Relaxed point defects in SnSi9 (P21)

Each is one defect in a periodic cell, named by the atoms that it adds and removes. Nearby atoms may have rearranged, and its site needn't be the most stable one. Unless it was free, the lattice is the bulk crystal's, which may come from another functional.

One interstitial Si atom (Si73Sn8, charge -1, atomic moments summing to 0.3 μB), loosely relaxed in r2SCAN+rVV10:
81
Lattice="-3.3754 6.4532 -9.7467 -3.3754 -6.4532 -9.7467 -13.4954 0 -0.0004" pbc="T T T"
Sn -13.722 0.466 -18.714
Si -11.995 -0.964 -17.528
Si -18.946 -0.863 -17.486
Sn -7.876 -0.013 -17.528
Si -16.128 0.491 -17.416
Si -11.246 2.358 -15.551
Si -15.849 -0.828 -15.49
Si -18.069 -0.051 -15.461
Si -11.248 -0.026 -15.533
Si -17.995 2.333 -15.54
Si -9.075 -0.881 -15.415
Si -14.573 2.349 -13.774
Si -7.841 2.336 -13.786
Si -5.663 -3.269 -13.662
Si -12.387 -3.247 -13.666
Si -12.425 -0.856 -13.674
Si -14.633 -0.009 -13.658
Si -12.4 3.215 -13.68
Si -5.663 3.198 -13.673
Si -5.74 -0.893 -13.61
Si -7.914 -0.023 -13.582
Si -11.346 0.016 -11.763
Si -4.577 -0.033 -11.763
Si -11.446 -4.123 -11.687
Si -4.708 -4.12 -11.702
Sn -9.02 -3.251 -11.672
Sn -15.778 -3.242 -11.665
Si -15.803 -0.659 -11.703
Si -9.09 -0.659 -11.651
Si -4.697 2.328 -11.721
Si -11.454 2.392 -11.69
Sn -15.774 3.235 -11.682
Sn -9.016 3.229 -11.675
Si -5.543 5.527 -9.955
Si -12.488 -0.85 -9.919
Si -5.697 -0.891 -9.893
Si -12.528 5.609 -9.851
Si -12.434 -3.203 -9.756
Si -14.65 0.011 -9.754
Si -5.632 3.184 -9.756
Si -7.668 6.387 -9.767
Si -5.659 -3.243 -9.736
Si -7.873 -0.029 -9.742
Si -12.408 3.248 -9.703
Si -7.828 -4.148 -9.56
Si -7.813 2.328 -9.584
Si -14.583 2.374 -9.561
Si -14.579 -4.125 -9.548
Si -11.342 -3.878 -7.774
Si -4.488 -3.886 -7.809
Si -15.584 -0.882 -7.785
Si -8.836 -0.894 -7.782
Sn -11.265 -0.006 -7.814
Sn -4.508 -0.013 -7.785
Si -11.22 2.586 -7.802
Si -4.48 2.572 -7.805
Si -15.711 -3.251 -7.697
Si -8.992 -3.264 -7.703
Si -15.713 3.229 -7.699
Si -8.943 3.176 -7.719
Si -5.66 -3.257 -5.868
Si -5.655 3.213 -5.866
Si -12.398 3.257 -5.887
Si -12.437 -3.221 -5.793
Si -14.648 -0.011 -5.814
Si -7.882 -0.035 -5.824
Si -14.605 2.385 -5.803
Si -7.859 2.356 -5.801
Si -12.461 -0.857 -5.685
Si -5.711 -0.895 -5.69
Si -4.465 2.335 -4.055
Si -11.21 2.391 -4.053
Si -9.051 -0.86 -3.966
Si -2.328 -0.866 -3.941
Si -11.235 0.021 -3.911
Si -4.53 -0.023 -3.872
Si -1.166 -0.019 -2.092
Si -12.422 -0.641 -2.001
Si -7.967 -0.035 -2.02
Si -5.657 -0.645 -1.889
Si -11.336 -0.003 -0.011

One interstitial Si atom (Si73Sn8, charge -3, atomic moments summing to 0.4 μB), loosely relaxed in r2SCAN+rVV10:
81
Lattice="-3.3754 6.4532 -9.7467 -3.3754 -6.4532 -9.7467 -13.4954 0 -0.0004" pbc="T T T"
Si -11.27 -0.022 -19.431
Sn -13.578 -0.347 -17.565
Si -18.956 -0.84 -17.528
Sn -7.881 0.007 -17.536
Si -16.239 0.665 -17.509
Si -15.81 -0.735 -15.585
Si -11.241 -0.044 -15.568
Si -18.012 2.367 -15.553
Si -11.243 2.354 -15.558
Si -18.076 -0.016 -15.508
Si -9.02 -0.822 -15.356
Si -14.591 2.386 -13.808
Si -7.839 2.365 -13.771
Si -12.407 -3.229 -13.684
Si -5.677 -3.231 -13.666
Si -12.431 -0.841 -13.704
Si -14.638 0.028 -13.698
Si -12.408 3.223 -13.674
Si -5.667 3.237 -13.668
Si -5.706 -0.855 -13.62
Si -7.86 0.013 -13.517
Si -11.354 0.022 -11.77
Si -4.573 0.007 -11.755
Si -11.469 -4.075 -11.704
Si -4.704 -4.077 -11.719
Sn -15.772 -3.216 -11.665
Sn -9.034 -3.235 -11.662
Si -15.796 -0.62 -11.72
Si -11.484 2.401 -11.685
Si -4.731 2.375 -11.691
Sn -9.044 3.239 -11.666
Sn -15.802 3.265 -11.704
Si -9.09 -0.636 -11.619
Si -5.679 5.642 -9.952
Si -12.476 -0.855 -9.912
Si -5.702 -0.876 -9.896
Si -14.638 0.034 -9.768
Si -12.407 -3.217 -9.739
Si -5.671 -3.237 -9.749
Si -7.878 -0.026 -9.702
Si -12.431 3.32 -9.715
Si -5.682 3.286 -9.726
Si -12.43 5.711 -9.731
Si -7.831 2.329 -9.575
Si -14.589 2.407 -9.585
Si -14.563 -4.13 -9.537
Si -7.839 -4.118 -9.542
Si -11.257 -3.987 -7.82
Si -4.495 -3.864 -7.815
Si -15.602 -0.846 -7.8
Sn -11.264 0.037 -7.817
Sn -4.522 0.033 -7.786
Si -11.238 2.634 -7.826
Si -4.496 2.631 -7.806
Si -7.509 5.048 -7.758
Si -8.996 -3.267 -7.697
Si -15.725 -3.22 -7.712
Si -8.85 -0.889 -7.731
Si -8.96 3.194 -7.708
Si -15.72 3.254 -7.715
Si -12.419 -3.23 -5.887
Si -5.658 -3.242 -5.865
Si -12.408 3.324 -5.915
Si -5.673 3.281 -5.876
Si -14.65 0.016 -5.824
Si -7.886 -0.027 -5.757
Si -14.614 2.422 -5.809
Si -7.863 2.359 -5.795
Si -12.463 -0.857 -5.714
Si -5.706 -0.873 -5.671
Si -11.228 2.423 -4.08
Si -4.479 2.376 -4.057
Si -9.051 -0.833 -3.871
Si -2.332 -0.826 -3.949
Si -11.25 0.04 -3.919
Si -4.536 0.014 -3.85
Si -1.196 0.024 -2.086
Si -12.459 -0.605 -2.009
Si -5.686 -0.629 -1.878
Si -7.963 0.019 -1.932
Si -11.314 -0.008 -0.055

One interstitial Si atom (Si163Sn18, charge +2), relaxed in r2SCAN+rVV10:
181
Lattice="10.12 6.4532 -9.7464 -10.123 6.4532 -9.7469 -3.3723 12.9063 9.7465" pbc="T T T"
Si 1.295 12.031 -17.52
Sn -1.128 12.897 -17.544
Si 2.249 12.878 -15.552
Si -2.316 12.03 -15.432
Si -1.071 15.258 -13.801
Si -5.638 9.665 -13.711
Si 1.121 9.662 -13.686
Si 1.091 12.049 -13.67
Si 1.105 16.122 -13.666
Si -1.112 12.899 -13.618
Si -1.121 19.362 -13.604
Si -4.639 8.788 -11.783
Si -4.517 12.92 -11.819
Si 2.195 12.898 -11.769
Si 2.067 8.805 -11.715
Sn -2.234 9.686 -11.699
Sn 4.485 9.681 -11.694
Si -2.264 12.26 -11.67
Si 4.457 12.259 -11.666
Si -4.675 15.275 -11.717
Si 2.067 15.258 -11.706
Sn -2.254 16.147 -11.693
Si -2.285 18.724 -11.663
Sn -2.263 22.594 -11.69
Si 1.073 12.034 -9.903
Si -5.663 12.054 -9.935
Si -5.686 18.496 -9.906
Si 1.064 18.493 -9.899
Si -5.61 9.637 -9.804
Si 1.114 9.677 -9.755
Si 7.838 9.677 -9.768
Si -5.642 16.136 -9.759
Si -1.105 6.447 -9.738
Si 5.637 6.448 -9.736
Si -1.091 12.914 -9.742
Si 1.109 16.135 -9.749
Si -1.105 19.361 -9.735
Si -7.828 8.806 -9.612
Si -1.054 8.803 -9.591
Si 5.672 8.805 -9.584
Si -1.062 15.27 -9.587
Si -1.066 21.72 -9.585
Si -2.065 5.587 -7.777
Si 4.676 5.578 -7.779
Sn -4.498 6.439 -7.793
Sn 2.26 6.458 -7.797
Si -4.433 9.032 -7.82
Si 2.284 9.035 -7.821
Si 8.972 9.022 -7.824
Si -6.642 10.94 -7.843
Si -2.012 12.022 -7.775
Si 4.679 12.034 -7.775
Si -8.898 12.065 -7.765
Sn 2.263 12.915 -7.795
Sn -4.403 12.953 -7.795
Si -4.469 15.53 -7.818
Si 2.283 15.491 -7.819
Si -2.066 18.494 -7.774
Sn -4.487 19.365 -7.799
Si -4.467 21.944 -7.822
Si -8.989 9.651 -7.718
Si -2.168 9.67 -7.72
Si 4.547 9.674 -7.721
Si -2.187 16.131 -7.72
Si -2.2 22.575 -7.72
Si 1.12 9.674 -5.882
Si 7.849 9.675 -5.867
Si -5.636 16.132 -5.869
Si 1.117 16.129 -5.88
Si -5.634 22.575 -5.88
Si -1.115 6.435 -5.804
Si 5.63 6.439 -5.811
Si -7.858 8.817 -5.793
Si -1.084 8.819 -5.807
Si 5.643 8.825 -5.814
Si -5.615 9.64 -5.832
Si -7.887 12.903 -5.779
Si -1.099 12.9 -5.795
Si 5.62 12.896 -5.803
Si -7.845 15.294 -5.814
Si -1.09 15.285 -5.813
Si 5.649 15.283 -5.813
Si -7.865 19.341 -5.809
Si -1.113 19.345 -5.803
Si -7.84 21.728 -5.831
Si -1.092 21.733 -5.817
Si -5.687 5.582 -5.681
Si 1.065 5.578 -5.692
Si -5.673 12.047 -5.668
Si 1.076 12.034 -5.686
Si 7.797 12.031 -5.665
Si -5.683 18.494 -5.691
Si 1.067 18.49 -5.686
Si 2.31 8.81 -4.055
Si -11.191 15.269 -4.053
Si -4.431 15.277 -4.051
Si 2.309 15.263 -4.055
Si -4.429 21.711 -4.064
Si 2.309 21.716 -4.053
Si -4.402 8.788 -3.997
Si -2.256 3.206 -3.943
Si -2.274 5.592 -3.932
Si 4.462 5.596 -3.941
Si -4.485 6.428 -3.855
Si 2.26 6.452 -3.872
Si -2.234 9.668 -3.933
Si 4.488 9.67 -3.94
Si -9.038 12.051 -3.904
Si -2.26 12.052 -3.926
Si 4.467 12.057 -3.924
Si 2.261 12.902 -3.861
Si -9.01 16.115 -3.932
Si -2.248 16.122 -3.936
Si 4.489 16.119 -3.938
Si -9.028 18.503 -3.936
Si -2.275 18.51 -3.928
Si 4.466 18.507 -3.932
Si -4.484 19.35 -3.866
Si 2.26 19.355 -3.862
Si -4.457 12.921 -3.832
Si -1.314 2.347 -1.97
Sn 1.1 3.231 -1.975
Si -1.182 6.451 -2.026
Si -1.298 8.809 -1.957
Si -7.923 12.908 -2.012
Si -1.168 12.904 -2.015
Si 5.572 12.903 -2.021
Si -8.05 15.268 -1.964
Si -1.301 15.263 -1.965
Si 5.442 15.265 -1.968
Sn 1.116 16.14 -1.95
Si -7.918 19.332 -2.028
Si 5.569 19.348 -2.025
Si -1.174 19.351 -2.02
Si 1.081 5.802 -1.943
Sn -5.64 9.691 -1.929
Sn 1.117 9.682 -1.948
Si -5.66 12.265 -1.92
Si 1.097 12.261 -1.92
Sn -5.631 16.138 -1.941
Si -5.648 18.715 -1.925
Si 1.092 18.717 -1.923
Si -2.328 5.577 -0.181
Si -2.311 12.045 -0.161
Si -9.058 18.491 -0.161
Si -2.306 18.489 -0.158
Si 4.434 18.486 -0.164
Si -4.493 6.454 0.009
Si 2.246 6.458 -0.009
Si -2.272 9.688 -0.01
Si -4.48 12.911 0.011
Si 2.266 12.905 0.012
Si -9.015 16.13 -0.004
Si -2.264 16.131 -0.008
Si 4.481 16.128 -0.009
Si -11.232 19.344 0.015
Si -4.437 8.811 0.171
Si 2.312 8.819 0.171
Si -4.434 15.268 0.165
Si 2.31 15.264 0.156
Sn -1.223 6.492 1.948
Si -1.1 9.061 1.927
Si -7.837 15.494 1.926
Si -1.09 15.488 1.923
Si -5.573 9.677 2.028
Si 1.171 9.674 2.028
Si -5.444 12.038 1.968
Si 1.302 12.038 1.969
Sn -7.862 12.916 1.955
Sn -1.118 12.911 1.951
Si -5.573 16.129 2.026
Si 1.174 16.123 2.016
Si -2.266 9.68 3.874
Si -4.494 12.893 3.938
Si -4.468 15.28 3.929
Si -9.004 16.125 3.867
Si -2.26 16.124 3.862
Si -2.313 12.04 4.059
Si -1.062 15.253 5.681
Si -1.112 12.895 5.882
Si -2.285 12.268 7.82
